Relaxed crystal structures

Ba2Cr3As2O2 (I4/mmm), relaxed in r2SCAN:
{"group": "I4/mmm", "cell": {"a": 4.089, "c": 20.634}, "sites": [["Ba", "4e", 0, 0, 0.4109], ["Cr", "2a", 0, 0, 0], ["Cr", "4d", 0, 0.5, 0.25], ["As", "4e", 0, 0, 0.1768], ["O", "4c", 0, 0.5, 0]]}

CrO2 (P42/mnm), relaxed in PBE:
{"group": "P4_2/mnm", "cell": {"a": 4.444, "c": 2.921}, "sites": [["Cr", "2a", 0, 0, 0], ["O", "4f", 0.3036, 0.3036, 0]]}

CrO2 (I4/m), relaxed in r2SCAN:
{"group": "I4/m", "cell": {"a": 9.766, "c": 2.91}, "sites": [["Cr", "8h", 0.3475, 0.1651, 0], ["O", "8h", 0.158, 0.2079, 0], ["O", "8h", 0.5381, 0.1623, 0]]}

CrO2 (Pa-3), relaxed in r2SCAN:
{"group": "Pa-3", "cell": {"a": 4.715}, "sites": [["Cr", "4a", 0, 0, 0], ["O", "8c", 0.3528, 0.3528, 0.3528]]}
